Relaxed surfaces of Hf4ON (P21/c)

Miller indices refer to the conventional cell with roughly a = 6.4 Å, b = 5.1 Å, c = 6.5 Å, beta = 119.6°. A slab's termination, or an adsorbate's site, needn't be the most stable one. Unless it was free, the lattice is the bulk crystal's, which may come from another functional.

A (100) slab (16 Hf, 4 N and 4 O atoms), relaxed in r2SCAN:
24
Lattice="5.0962 0 0 0 6.4724 0 0 0 26.1088" pbc="T T F"
O 0.197 6.46 7.735
Hf 1.217 1.557 8.517
Hf 1.246 4.886 8.492
Hf 3.784 6.445 9.286
Hf 3.801 3.263 9.439
N 5.092 1.581 10.248
N 2.538 4.831 10.292
Hf 1.278 3.162 11.199
Hf 1.239 6.39 11.218
Hf 3.832 1.561 12.092
Hf 3.806 4.811 12.1
O 2.538 6.401 13.041
O 5.086 3.136 13.068
Hf 1.284 1.504 14.017
Hf 1.258 4.726 14.009
Hf 3.787 3.148 14.891
Hf 3.826 6.376 14.91
N 5.086 4.707 15.817
N 2.543 1.484 15.861
Hf 1.253 6.274 16.669
Hf 1.236 3.093 16.823
Hf 3.765 1.508 17.592
Hf 3.794 4.652 17.617
O 2.745 3.077 18.373

A (100) slab with H added as an adsorbate (1 H, 32 Hf, 8 N and 8 O atoms), relaxed in r2SCAN with the first 26 atoms held:
49
Lattice="5.0962 6.4724 0 -5.0962 6.4724 0 0 0 26.1088" pbc="T T F"
O -4.899 6.46 6.485
O 0.197 6.46 6.485
Hf 1.246 4.886 7.242
Hf 1.246 11.358 7.242
Hf 1.217 1.557 7.267
Hf 1.217 8.029 7.267
Hf -1.312 6.445 8.036
Hf 3.784 6.445 8.036
Hf -1.296 3.263 8.189
Hf -1.296 9.736 8.189
N -0.005 1.581 8.998
N -2.558 4.831 9.042
N 2.538 4.831 9.042
N -0.005 8.053 8.998
Hf 1.278 3.162 9.949
Hf 1.278 9.634 9.949
Hf -3.858 6.39 9.968
Hf 1.239 6.39 9.968
Hf -1.29 4.811 10.85
Hf -1.265 8.033 10.842
Hf 3.832 8.033 10.842
Hf -1.29 11.284 10.85
O -0.01 3.136 11.818
O -2.558 6.401 11.791
O 2.538 6.401 11.791
O -0.01 9.609 11.818
Hf 1.258 4.73 12.779
Hf -3.813 7.978 12.763
Hf 1.278 7.979 12.76
Hf 1.257 11.199 12.755
Hf -1.313 9.611 13.635
Hf -1.306 3.148 13.651
Hf -1.269 6.371 13.651
Hf 3.83 6.379 13.656
N -0.004 4.707 14.596
N -2.553 7.958 14.609
N 2.549 7.952 14.599
N -0.018 11.178 14.56
Hf -3.845 6.28 15.402
Hf 1.242 6.323 15.447
Hf 1.246 3.077 15.567
Hf 1.234 9.569 15.56
Hf -1.295 7.931 16.344
Hf -1.294 4.657 16.386
Hf 3.747 7.98 16.354
Hf -1.311 11.119 16.35
H -0.161 6.259 16.992
O -2.364 3.086 17.119
O -2.333 9.515 17.104

A (100) slab with H added as an adsorbate (1 H, 32 Hf, 8 N and 8 O atoms), relaxed in r2SCAN with the first 26 atoms held:
49
Lattice="5.0962 6.4724 0 -5.0962 6.4724 0 0 0 26.1088" pbc="T T F"
O -4.899 6.46 6.485
O 0.197 6.46 6.485
Hf 1.246 4.886 7.242
Hf 1.246 11.358 7.242
Hf 1.217 1.557 7.267
Hf 1.217 8.029 7.267
Hf -1.312 6.445 8.036
Hf 3.784 6.445 8.036
Hf -1.296 3.263 8.189
Hf -1.296 9.736 8.189
N -0.005 1.581 8.998
N -2.558 4.831 9.042
N 2.538 4.831 9.042
N -0.005 8.053 8.998
Hf 1.278 3.162 9.949
Hf 1.278 9.634 9.949
Hf -3.858 6.39 9.968
Hf 1.239 6.39 9.968
Hf -1.29 4.811 10.85
Hf -1.265 8.033 10.842
Hf 3.832 8.033 10.842
Hf -1.29 11.284 10.85
O -0.01 3.136 11.818
O -2.558 6.401 11.791
O 2.538 6.401 11.791
O -0.01 9.609 11.818
Hf 1.257 4.732 12.751
Hf -3.817 7.975 12.77
Hf 1.284 7.98 12.768
Hf 1.257 11.199 12.752
Hf -1.307 3.147 13.632
Hf -1.317 9.622 13.64
Hf -1.273 6.367 13.662
Hf 3.831 6.374 13.652
N -0.001 4.704 14.571
N -2.547 7.951 14.62
N 2.545 7.962 14.621
N -0.007 11.178 14.572
Hf -3.854 6.28 15.419
Hf 1.252 6.288 15.421
Hf 1.251 3.105 15.544
Hf 1.245 9.579 15.569
Hf -1.293 7.992 16.334
Hf 3.791 7.998 16.326
Hf -1.289 4.659 16.37
Hf -1.326 11.12 16.368
H 0.719 1.403 16.612
O -2.347 3.081 17.114
O -2.317 9.521 17.147

A (100) slab with S added as an adsorbate (32 Hf, 8 N, 8 O and 1 S atoms), relaxed in r2SCAN with the first 26 atoms held:
49
Lattice="5.0962 6.4724 0 -5.0962 6.4724 0 0 0 26.1088" pbc="T T F"
O -4.899 6.46 6.485
O 0.197 6.46 6.485
Hf 1.246 4.886 7.242
Hf 1.246 11.358 7.242
Hf 1.217 1.557 7.267
Hf 1.217 8.029 7.267
Hf -1.312 6.445 8.036
Hf 3.784 6.445 8.036
Hf -1.296 3.263 8.189
Hf -1.296 9.736 8.189
N -0.005 1.581 8.998
N -2.558 4.831 9.042
N 2.538 4.831 9.042
N -0.005 8.053 8.998
Hf 1.278 3.162 9.949
Hf 1.278 9.634 9.949
Hf -3.858 6.39 9.968
Hf 1.239 6.39 9.968
Hf -1.29 4.811 10.85
Hf -1.265 8.033 10.842
Hf 3.832 8.033 10.842
Hf -1.29 11.284 10.85
O -0.01 3.136 11.818
O -2.558 6.401 11.791
O 2.538 6.401 11.791
O -0.01 9.609 11.818
Hf 1.259 4.728 12.751
Hf -3.815 7.98 12.759
Hf 1.279 7.976 12.755
Hf 1.254 11.208 12.775
Hf -1.315 3.136 13.627
Hf -1.259 6.372 13.649
Hf -1.305 9.626 13.642
Hf 3.833 6.382 13.668
N -0.022 4.697 14.549
N -2.557 7.944 14.61
N 2.532 7.959 14.61
N -0.003 11.181 14.639
Hf 1.257 6.276 15.399
Hf 1.217 3.092 15.536
Hf -3.834 6.294 15.468
Hf 1.249 9.526 15.549
Hf -1.298 4.661 16.346
Hf -1.312 7.963 16.332
Hf 3.748 7.952 16.415
Hf -1.318 11.107 16.422
O -2.383 3.106 17.105
O -2.399 9.498 17.09
S -0.029 12.76 17.755

A (100) slab with S added as an adsorbate (32 Hf, 8 N, 8 O and 1 S atoms), relaxed in r2SCAN with the first 26 atoms held:
49
Lattice="5.0962 6.4724 0 -5.0962 6.4724 0 0 0 26.1088" pbc="T T F"
O -4.899 6.46 6.485
O 0.197 6.46 6.485
Hf 1.246 4.886 7.242
Hf 1.246 11.358 7.242
Hf 1.217 1.557 7.267
Hf 1.217 8.029 7.267
Hf -1.312 6.445 8.036
Hf 3.784 6.445 8.036
Hf -1.296 3.263 8.189
Hf -1.296 9.736 8.189
N -0.005 1.581 8.998
N -2.558 4.831 9.042
N 2.538 4.831 9.042
N -0.005 8.053 8.998
Hf 1.278 3.162 9.949
Hf 1.278 9.634 9.949
Hf -3.858 6.39 9.968
Hf 1.239 6.39 9.968
Hf -1.29 4.811 10.85
Hf -1.265 8.033 10.842
Hf 3.832 8.033 10.842
Hf -1.29 11.284 10.85
O -0.01 3.136 11.818
O -2.558 6.401 11.791
O 2.538 6.401 11.791
O -0.01 9.609 11.818
Hf 1.262 11.229 12.748
Hf 1.254 4.729 12.752
Hf -3.805 7.987 12.761
Hf 1.252 7.976 12.751
Hf 3.834 6.389 13.649
Hf -1.333 9.623 13.648
Hf -1.326 3.123 13.679
Hf -1.263 6.372 13.693
N -0.003 4.655 14.593
N 2.524 7.933 14.555
N -0.031 11.216 14.56
N -2.549 7.965 14.651
Hf 1.289 6.232 15.398
Hf 1.252 9.619 15.41
Hf -3.856 6.341 15.457
Hf 1.257 3.079 15.629
Hf -1.364 4.667 16.317
Hf -1.371 11.151 16.314
Hf -1.229 8.018 16.366
Hf 3.701 7.962 16.352
O -3.369 4.771 16.72
O -2.294 9.528 17.163
S 1.227 7.906 17.354

A (100) slab (16 Hf, 4 N and 4 O atoms), relaxed in RPBE with the first 8 atoms held:
24
Lattice="5.1625 0 0 0 6.5531 0 0 0 25.2659" pbc="T T F"
Hf 1.307 3.19 11.233
Hf 1.274 6.466 11.233
Hf 3.888 1.568 12.146
Hf 3.856 4.845 12.146
O 0 3.179 13.12
O 2.581 6.455 13.12
Hf 1.307 1.513 14.093
Hf 1.275 4.789 14.093
O 2.364 3.274 7.733
O 0.217 6.55 7.733
Hf 1.277 1.636 8.47
Hf 1.305 4.913 8.47
Hf 3.885 0.005 9.338
Hf 3.859 3.281 9.338
N 5.16 1.599 10.266
N 2.583 4.875 10.266
Hf 3.843 3.157 15.017
Hf 3.9 6.434 15.017
N 2.593 1.484 15.94
N 5.15 4.761 15.94
Hf 1.291 3.129 16.81
Hf 1.29 6.405 16.81
Hf 3.832 1.486 17.709
Hf 3.912 4.763 17.709

A (100) slab with H added as an adsorbate (1 H, 16 Hf, 4 N and 4 O atoms), relaxed in RPBE with the first 16 atoms held:
25
Lattice="5.1625 0 0 0 6.5531 0 0 0 25.2659" pbc="T T F"
O 2.364 3.274 6.483
O 0.217 6.55 6.483
Hf 1.277 1.636 7.22
Hf 1.305 4.913 7.22
Hf 3.885 0.005 8.088
Hf 3.859 3.281 8.088
N 5.16 1.599 9.016
N 2.583 4.875 9.016
Hf 1.307 3.19 9.983
Hf 1.274 6.466 9.983
Hf 3.888 1.568 10.896
Hf 3.856 4.845 10.896
O 0 3.179 11.87
O 2.581 6.455 11.87
Hf 1.307 1.513 12.843
Hf 1.275 4.789 12.843
Hf 3.849 3.159 13.776
Hf 3.895 6.432 13.789
N 2.591 1.47 14.7
N 5.151 4.786 14.704
Hf 1.292 3.13 15.514
Hf 1.291 6.407 15.556
Hf 3.839 1.611 16.514
Hf 3.907 4.639 16.517
H 3.855 3.125 17.852

A (100) slab with H added as an adsorbate (1 H, 16 Hf, 4 N and 4 O atoms), relaxed in RPBE with the first 16 atoms held:
25
Lattice="5.1625 0 0 0 6.5531 0 0 0 25.2659" pbc="T T F"
O 2.364 3.274 6.483
O 0.217 6.55 6.483
Hf 1.277 1.636 7.22
Hf 1.305 4.913 7.22
Hf 3.885 0.005 8.088
Hf 3.859 3.281 8.088
N 5.16 1.599 9.016
N 2.583 4.875 9.016
Hf 1.307 3.19 9.983
Hf 1.274 6.466 9.983
Hf 3.888 1.568 10.896
Hf 3.856 4.845 10.896
O 0 3.179 11.87
O 2.581 6.455 11.87
Hf 1.307 1.513 12.843
Hf 1.275 4.789 12.843
Hf 3.914 6.441 13.749
Hf 3.829 3.161 13.771
N 2.596 1.477 14.68
N 5.156 4.759 14.699
Hf 1.276 3.11 15.554
Hf 1.29 6.41 15.588
Hf 3.871 1.435 16.435
Hf 3.881 4.774 16.447
H 5.032 6.352 17.178

A (100) slab with H added as an adsorbate (1 H, 16 Hf, 4 N and 4 O atoms), relaxed in RPBE with the first 16 atoms held:
25
Lattice="5.1625 0 0 0 6.5531 0 0 0 25.2659" pbc="T T F"
O 2.364 3.274 6.483
O 0.217 6.55 6.483
Hf 1.277 1.636 7.22
Hf 1.305 4.913 7.22
Hf 3.885 0.005 8.088
Hf 3.859 3.281 8.088
N 5.16 1.599 9.016
N 2.583 4.875 9.016
Hf 1.307 3.19 9.983
Hf 1.274 6.466 9.983
Hf 3.888 1.568 10.896
Hf 3.856 4.845 10.896
O 0 3.179 11.87
O 2.581 6.455 11.87
Hf 1.307 1.513 12.843
Hf 1.275 4.789 12.843
Hf 3.831 3.167 13.754
Hf 3.899 6.433 13.752
N 2.603 1.485 14.713
N 0.005 4.762 14.693
Hf 1.269 3.121 15.561
Hf 1.278 6.412 15.557
Hf 3.899 1.489 16.441
Hf 3.878 4.761 16.449
H 0.821 1.485 16.767

A (100) slab with OH added as an adsorbate (1 H, 16 Hf, 4 N and 5 O atoms), relaxed in RPBE with the first 16 atoms held:
26
Lattice="5.1625 0 0 0 6.5531 0 0 0 25.2659" pbc="T T F"
O 2.364 3.274 6.483
O 0.217 6.55 6.483
Hf 1.277 1.636 7.22
Hf 1.305 4.913 7.22
Hf 3.885 0.005 8.088
Hf 3.859 3.281 8.088
N 5.16 1.599 9.016
N 2.583 4.875 9.016
Hf 1.307 3.19 9.983
Hf 1.274 6.466 9.983
Hf 3.888 1.568 10.896
Hf 3.856 4.845 10.896
O 0 3.179 11.87
O 2.581 6.455 11.87
Hf 1.307 1.513 12.843
Hf 1.275 4.789 12.843
Hf 3.847 3.161 13.786
Hf 3.904 6.434 13.8
N 2.599 1.468 14.707
N 5.146 4.788 14.712
Hf 1.285 3.127 15.471
Hf 1.315 6.397 15.57
Hf 3.827 1.572 16.538
Hf 3.93 4.67 16.544
O 3.717 3.129 18.094
H 2.866 3.146 18.571

A (100) slab with CO added as an adsorbate (1 C, 32 Hf, 8 N and 9 O atoms), relaxed in r2SCAN with the first 26 atoms held:
50
Lattice="5.0962 6.4724 0 -5.0962 6.4724 0 0 0 26.1088" pbc="T T F"
O -4.899 6.46 6.485
O 0.197 6.46 6.485
Hf 1.246 4.886 7.242
Hf 1.246 11.358 7.242
Hf 1.217 1.557 7.267
Hf 1.217 8.029 7.267
Hf -1.312 6.445 8.036
Hf 3.784 6.445 8.036
Hf -1.296 3.263 8.189
Hf -1.296 9.736 8.189
N -0.005 1.581 8.998
N -2.558 4.831 9.042
N 2.538 4.831 9.042
N -0.005 8.053 8.998
Hf 1.278 3.162 9.949
Hf 1.278 9.634 9.949
Hf -3.858 6.39 9.968
Hf 1.239 6.39 9.968
Hf -1.29 4.811 10.85
Hf -1.265 8.033 10.842
Hf 3.832 8.033 10.842
Hf -1.29 11.284 10.85
O -0.01 3.136 11.818
O -2.558 6.401 11.791
O 2.538 6.401 11.791
O -0.01 9.609 11.818
Hf 1.258 11.209 12.745
Hf 1.258 4.733 12.751
Hf -3.813 7.987 12.759
Hf 1.286 7.979 12.758
Hf -1.313 3.141 13.637
Hf -1.312 9.638 13.636
Hf -1.261 6.377 13.66
Hf 3.824 6.387 13.658
N -0.015 4.687 14.562
N -2.527 7.956 14.648
N 2.539 7.983 14.63
N -0.024 11.163 14.589
Hf -3.811 6.248 15.422
Hf 1.251 6.273 15.38
Hf 1.233 3.088 15.544
Hf 1.246 9.534 15.547
Hf -1.283 8.008 16.344
Hf -1.247 4.66 16.381
Hf -1.299 11.216 16.437
Hf 3.697 7.926 16.462
O -2.399 3.136 17.099
C -4.909 6.353 17.135
O -2.37 9.531 17.092
O 4.177 6.356 17.911

A (100) slab with OH added as an adsorbate (1 H, 32 Hf, 8 N and 9 O atoms), relaxed in r2SCAN with the first 26 atoms held:
50
Lattice="5.0962 6.4724 0 -5.0962 6.4724 0 0 0 26.1088" pbc="T T F"
O -4.899 6.46 6.485
O 0.197 6.46 6.485
Hf 1.246 4.886 7.242
Hf 1.246 11.358 7.242
Hf 1.217 1.557 7.267
Hf 1.217 8.029 7.267
Hf -1.312 6.445 8.036
Hf 3.784 6.445 8.036
Hf -1.296 3.263 8.189
Hf -1.296 9.736 8.189
N -0.005 1.581 8.998
N -2.558 4.831 9.042
N 2.538 4.831 9.042
N -0.005 8.053 8.998
Hf 1.278 3.162 9.949
Hf 1.278 9.634 9.949
Hf -3.858 6.39 9.968
Hf 1.239 6.39 9.968
Hf -1.29 4.811 10.85
Hf -1.265 8.033 10.842
Hf 3.832 8.033 10.842
Hf -1.29 11.284 10.85
O -0.01 3.136 11.818
O -2.558 6.401 11.791
O 2.538 6.401 11.791
O -0.01 9.609 11.818
Hf 1.258 4.726 12.753
Hf -3.817 7.974 12.758
Hf 1.282 7.975 12.762
Hf 1.256 11.204 12.786
Hf -1.314 3.136 13.633
Hf -1.305 9.62 13.642
Hf -1.26 6.376 13.654
Hf 3.829 6.377 13.661
N -0.019 4.698 14.554
N -2.555 7.953 14.593
N 2.541 7.959 14.613
N -0.008 11.181 14.617
Hf 1.267 6.271 15.399
Hf 1.216 3.08 15.543
Hf -3.847 6.315 15.454
Hf 1.241 9.536 15.567
Hf -1.331 4.654 16.331
Hf -1.342 7.953 16.342
Hf 3.776 7.948 16.385
Hf -1.286 11.103 16.407
O -2.347 3.053 17.128
O -2.362 9.543 17.104
O 4.781 6.295 17.382
H -4.812 6.296 18.135

A (100) slab with N added as an adsorbate (16 Hf, 5 N and 4 O atoms), relaxed in RPBE with the first 16 atoms held:
25
Lattice="5.1625 0 0 0 6.5531 0 0 0 25.2659" pbc="T T F"
O 2.364 3.274 6.483
O 0.217 6.55 6.483
Hf 1.277 1.636 7.22
Hf 1.305 4.913 7.22
Hf 3.885 0.005 8.088
Hf 3.859 3.281 8.088
N 5.16 1.599 9.016
N 2.583 4.875 9.016
Hf 1.307 3.19 9.983
Hf 1.274 6.466 9.983
Hf 3.888 1.568 10.896
Hf 3.856 4.845 10.896
O 0 3.179 11.87
O 2.581 6.455 11.87
Hf 1.307 1.513 12.843
Hf 1.275 4.789 12.843
Hf 3.82 3.16 13.787
Hf 3.895 6.437 13.789
N 5.151 4.747 14.644
N 2.567 1.48 14.697
Hf 1.274 3.167 15.6
Hf 1.291 6.359 15.588
Hf 3.879 1.493 16.423
Hf 3.812 4.763 16.477
N 1.811 4.757 16.866

A (100) slab with N added as an adsorbate (16 Hf, 5 N and 4 O atoms), relaxed in RPBE with the first 16 atoms held:
25
Lattice="5.1625 0 0 0 6.5531 0 0 0 25.2659" pbc="T T F"
O 2.364 3.274 6.483
O 0.217 6.55 6.483
Hf 1.277 1.636 7.22
Hf 1.305 4.913 7.22
Hf 3.885 0.005 8.088
Hf 3.859 3.281 8.088
N 5.16 1.599 9.016
N 2.583 4.875 9.016
Hf 1.307 3.19 9.983
Hf 1.274 6.466 9.983
Hf 3.888 1.568 10.896
Hf 3.856 4.845 10.896
O 0 3.179 11.87
O 2.581 6.455 11.87
Hf 1.307 1.513 12.843
Hf 1.275 4.789 12.843
Hf 3.925 6.421 13.721
Hf 3.841 3.161 13.753
N 2.589 1.465 14.696
N 5.148 4.754 14.703
Hf 1.272 3.156 15.513
Hf 1.273 6.406 15.666
Hf 3.798 1.438 16.472
Hf 3.874 4.775 16.557
N 2.783 6.365 17.157

A (012) slab (40 Hf, 10 N and 10 O atoms), relaxed in r2SCAN with the first 24 atoms held:
60
Lattice="6.3858 0 0 -3.1934 11.6439 0 0 0 26.2906" pbc="T T F"
O -1.597 8.052 11.399
N 1.596 8.052 11.399
Hf 0.023 4.247 12.449
Hf 3.173 4.268 12.428
Hf -1.574 10.099 12.433
Hf 1.576 10.07 12.439
O 0 0 12.631
N 3.193 0 12.631
Hf 4.766 1.545 12.828
Hf 1.616 1.574 12.822
Hf 0.019 7.376 12.833
Hf 3.169 7.397 12.812
N 1.596 3.591 13.863
O 4.789 3.591 13.863
Hf 1.576 5.609 14.903
Hf 4.812 5.638 14.897
Hf 3.215 11.43 14.913
Hf -0.02 11.451 14.892
N -0.001 7.183 15.095
O 3.192 7.183 15.095
Hf 0.019 2.915 15.297
Hf 3.169 2.936 15.276
Hf 1.573 8.728 15.292
Hf -1.577 8.757 15.286
O -0.011 8.855 7.498
N 3.2 8.871 7.544
Hf 3.23 1.524 7.616
Hf -0.034 1.552 7.6
Hf -1.624 7.345 7.639
Hf 1.622 7.367 7.614
Hf 3.201 4.635 7.949
Hf -0.011 4.657 7.922
Hf -1.631 10.425 7.912
Hf 1.625 10.458 7.889
O 1.591 0.816 8.88
N 4.794 0.83 8.897
Hf 1.623 2.885 9.979
Hf 4.767 2.855 9.998
Hf 0.028 8.723 9.979
Hf 3.17 8.751 9.969
O -0.005 4.46 10.156
N 3.196 4.455 10.156
Hf -0.021 0.193 10.345
Hf 3.212 0.177 10.364
Hf -1.619 6.008 10.37
Hf 1.614 6.033 10.377
N -1.595 10.799 16.361
O 1.601 10.806 16.36
Hf 4.848 1.166 17.327
Hf 1.573 1.163 17.375
Hf 0.08 7.042 17.404
Hf 3.1 7.023 17.438
Hf -0.024 10.13 17.646
Hf 4.793 4.144 17.654
Hf 1.572 4.272 17.677
Hf 3.222 10.103 17.666
N 0.018 2.734 17.757
O 3.164 2.766 17.814
N -1.593 6.103 18.058
O 1.593 6.119 18.578

A (21-2) slab (40 Hf, 10 N and 10 O atoms), relaxed in r2SCAN with the first 24 atoms held:
60
Lattice="6.4719 0 0 -3.1498 11.6079 0 0 0 26.2022" pbc="T T F"
Hf 3.206 4.708 10.93
Hf -1.605 10.532 10.941
Hf -0.001 4.687 10.957
Hf 1.66 10.521 10.973
N 1.575 3.146 11.158
O 0 8.95 11.158
Hf -1.66 7.378 11.343
Hf -0.056 1.584 11.386
Hf 3.151 1.604 11.36
Hf 1.605 7.367 11.375
O 4.811 5.383 12.378
N 3.236 11.187 12.378
Hf 1.545 3.399 13.38
Hf 4.809 3.388 13.412
Hf -0.001 9.162 13.395
Hf 3.206 9.183 13.369
O 3.15 1.817 13.597
N 1.575 7.62 13.597
Hf 1.49 0.245 13.782
Hf 4.755 0.234 13.814
Hf -0.056 6.058 13.825
Hf 3.151 6.079 13.798
N -0.086 4.054 14.816
O -1.661 9.858 14.816
O 1.652 8.001 7.803
N 3.181 2.093 8.003
Hf 3.286 0.167 8.536
O 0.049 4.562 8.537
Hf 1.713 6.103 8.541
Hf 0.082 0.201 8.638
N -1.53 10.324 8.558
Hf -1.545 6.058 8.692
Hf 4.821 2.932 8.924
Hf 1.578 2.953 8.925
Hf 0.04 8.719 8.902
Hf 3.271 8.755 8.92
O 4.835 0.93 9.907
N 3.238 6.746 9.898
Hf -0.113 2.026 15.802
Hf -1.658 7.835 15.842
Hf 1.543 7.881 15.837
Hf 3.149 2.042 15.862
N 4.713 0.492 16.042
O 3.134 6.294 16.051
Hf 1.496 4.717 16.228
Hf 4.771 4.703 16.227
Hf -0.044 10.538 16.246
Hf 3.169 10.54 16.231
O 1.474 2.713 17.263
N -0.087 8.532 17.257
Hf 1.422 0.684 18.192
Hf 4.732 0.729 18.199
Hf -0.164 6.492 18.192
Hf 3.213 6.509 18.235
Hf -0.177 3.392 18.587
Hf 3.127 3.413 18.595
N 4.718 4.905 18.617
Hf -1.693 9.162 18.57
Hf 1.496 9.183 18.574
O 3.153 10.724 18.65

A (210) slab (40 Hf, 10 N and 10 O atoms), relaxed in r2SCAN with the first 18 atoms held:
60
Lattice="6.4724 0 0 3.1507 11.6076 0 0 0 27.193" pbc="T T F"
Hf 4.873 5.122 11.379
Hf 1.637 5.152 11.395
N 4.897 3.146 12.377
O 6.472 8.95 12.377
Hf 1.685 1.14 13.359
Hf 4.921 1.17 13.376
Hf 3.247 6.949 13.41
Hf 6.483 6.929 13.399
N 1.661 5.383 13.597
O 3.236 11.187 13.597
Hf 3.311 3.838 13.794
Hf 6.547 3.818 13.783
Hf 4.873 9.597 13.817
Hf 8.109 9.627 13.834
O 3.322 1.817 14.816
N 4.897 7.621 14.816
Hf 1.685 5.615 15.798
Hf 4.921 5.645 15.814
O 3.189 11.525 7.865
Hf 3.135 9.583 8.53
O 3.223 2.29 8.564
Hf 1.624 3.856 8.619
Hf 4.834 3.85 8.597
N 4.783 8.077 8.563
Hf 6.352 9.59 8.681
Hf 1.631 0.73 8.927
Hf 4.876 0.688 8.918
Hf 3.299 6.444 8.958
Hf 6.39 6.523 9.008
O 6.466 4.479 9.947
N 8.067 10.307 9.88
Hf 6.477 2.426 10.936
Hf 8.093 8.32 10.942
Hf 3.246 2.496 10.976
Hf 4.865 8.288 10.952
N 1.668 0.905 11.13
O 3.213 6.716 11.136
Hf 3.252 10.93 11.369
Hf 6.479 10.997 11.353
Hf 6.487 11.373 15.835
Hf 3.253 11.433 15.867
N 8.152 9.865 16.042
O 6.578 4.052 16.091
Hf 3.304 8.316 16.226
Hf 6.542 8.263 16.208
Hf 1.731 2.464 16.277
Hf 4.957 2.48 16.263
N 1.753 0.478 17.255
O 3.351 6.283 17.315
Hf 4.915 10.107 18.18
Hf 8.106 10.106 18.192
Hf 3.391 4.235 18.274
Hf 6.546 4.25 18.312
Hf 5.065 6.989 18.543
Hf 3.391 1.134 18.571
Hf 6.603 1.165 18.59
N 4.984 2.654 18.622
Hf 8.313 6.986 18.708
O 6.635 8.448 18.744
N 1.723 5.069 19.227

A (100) slab (16 Hf, 4 N and 4 O atoms), relaxed in r2SCAN with the first 8 atoms held:
24
Lattice="5.0962 0 0 0 6.4724 0 0 0 25.1539" pbc="T T F"
Hf 1.286 3.161 11.191
Hf 1.263 6.397 11.191
Hf 3.839 1.551 12.099
Hf 3.805 4.787 12.099
O 0 3.151 13.054
O 2.548 6.387 13.054
Hf 1.291 1.514 14.009
Hf 1.257 4.75 14.009
O 0.204 0.007 7.74
O 2.344 3.243 7.74
Hf 1.262 1.624 8.451
Hf 1.286 4.86 8.451
Hf 3.831 0.014 9.313
Hf 3.813 3.25 9.313
N 5.096 1.585 10.231
N 2.549 4.821 10.231
Hf 3.8 3.13 14.926
Hf 3.844 6.366 14.926
N 2.562 1.482 15.846
N 5.083 4.719 15.846
Hf 1.28 3.113 16.7
Hf 1.268 6.349 16.7
Hf 3.776 1.485 17.601
Hf 3.868 4.722 17.601

A (21-1) slab (32 Hf, 8 N and 8 O atoms), relaxed in r2SCAN:
48
Lattice="8.238 0 0 0.5428 8.2196 0 0 0 24.5276" pbc="T T F"
Hf 3.665 2.087 7.758
Hf 6.408 3.505 7.755
Hf 8.038 6.115 7.754
Hf 2.547 7.607 7.777
N 4.342 4.064 8.184
N 8.47 4.08 8.186
O 4.594 8.166 8.166
O 8.754 8.164 8.165
Hf 2.322 4.763 8.822
Hf 5.162 6.068 8.832
Hf 6.154 0.644 8.875
Hf 0.783 2.032 8.85
Hf 3.293 0.5 10.32
Hf 4.829 3.232 10.307
Hf 7.695 4.613 10.302
Hf 0.999 7.399 10.319
N 5.375 1.147 10.907
N 1.232 1.174 10.912
O 1.523 5.255 10.91
O 5.616 5.284 10.903
Hf 7.416 1.813 11.522
Hf 2.024 3.136 11.532
Hf 3.549 5.944 11.579
Hf 6.431 7.287 11.559
Hf 4.554 1.641 12.949
Hf 1.673 0.298 12.968
Hf 6.08 4.449 12.996
Hf 0.688 5.771 13.005
O 2.487 2.3 13.624
O 6.581 2.33 13.618
N 2.728 6.438 13.621
N 6.872 6.411 13.615
Hf 7.104 0.185 14.208
Hf 0.409 2.971 14.226
Hf 3.275 4.352 14.22
Hf 4.811 7.084 14.208
Hf 2.941 1.517 15.695
Hf 5.781 2.821 15.706
Hf 7.321 5.553 15.677
Hf 1.95 6.941 15.653
N 3.762 3.521 16.343
N 7.872 3.505 16.342
O 4.053 7.639 16.361
O 8.131 7.64 16.363
Hf 8.303 1.47 16.773
Hf 1.696 4.079 16.773
Hf 4.439 5.498 16.769
Hf 6.099 8.197 16.751

A (11-1) slab (48 Hf, 12 N and 12 O atoms), relaxed in r2SCAN:
72
Lattice="8.238 0 0 3.0182 11.8447 0 0 0 26.2658" pbc="T T F"
O 0.4 0.084 7.595
Hf 7.828 4.951 7.819
O 9.594 5.898 7.787
Hf 0.683 2.056 7.926
Hf 5.107 10.917 7.942
Hf 6.36 8.005 8.005
Hf 3.614 1.62 9.109
Hf 2.367 4.531 9.086
Hf 9.281 7.505 9.097
Hf 7.973 10.369 9.159
N 4.436 3.639 9.285
N 10.064 9.543 9.293
N 8.554 3.725 9.385
N 5.948 9.552 9.439
Hf 10.807 11.631 9.624
Hf 6.454 2.83 9.663
Hf 5.213 5.697 9.72
Hf 3.842 8.736 9.719
Hf 1.048 2.289 10.899
Hf 5.372 11.111 10.928
Hf 7.962 5.211 10.969
Hf 6.699 8.194 10.966
O 3.153 1.377 11.228
O 7.254 1.388 11.246
O 4.65 7.309 11.288
O 8.79 7.309 11.263
Hf 5.242 0.505 11.564
Hf 3.929 3.493 11.599
Hf 2.626 6.428 11.564
Hf 9.573 9.413 11.595
Hf 6.776 2.986 12.801
Hf 5.456 5.914 12.848
Hf 4.179 8.899 12.826
Hf 11.092 11.823 12.819
N 3.424 5.045 13.133
N 7.543 5.045 13.133
N 4.933 10.967 13.133
N 9.052 10.967 13.133
Hf 2.669 1.191 13.44
Hf 1.392 4.176 13.418
Hf 7.012 10.112 13.447
Hf 8.31 7.104 13.465
Hf 5.514 0.677 14.67
Hf 4.222 3.662 14.702
Hf 2.919 6.598 14.667
Hf 9.844 9.585 14.702
O 2.198 2.782 14.978
O 6.297 2.782 15.003
O 3.696 8.713 15.038
O 7.832 8.702 15.02
Hf 8.387 1.896 15.3
Hf 7.125 4.879 15.297
Hf 4.494 10.824 15.338
Hf 5.8 7.801 15.366
Hf 3.006 1.354 16.547
Hf 1.635 4.393 16.545
Hf 8.632 7.26 16.603
Hf 7.297 10.304 16.642
N 0.9 0.538 16.827
N 6.532 6.365 16.881
N 5.022 0.547 16.973
N 2.412 6.452 16.98
Hf 10.131 11.566 17.107
Hf 5.805 2.586 17.169
Hf 4.481 5.56 17.179
Hf 3.234 8.47 17.156
Hf 8.726 2.085 18.261
Hf 6.165 8.034 18.34
Hf 4.759 11.018 18.323
Hf 7.258 5.14 18.447
O 5.493 4.193 18.479
O 6.448 10.006 18.671
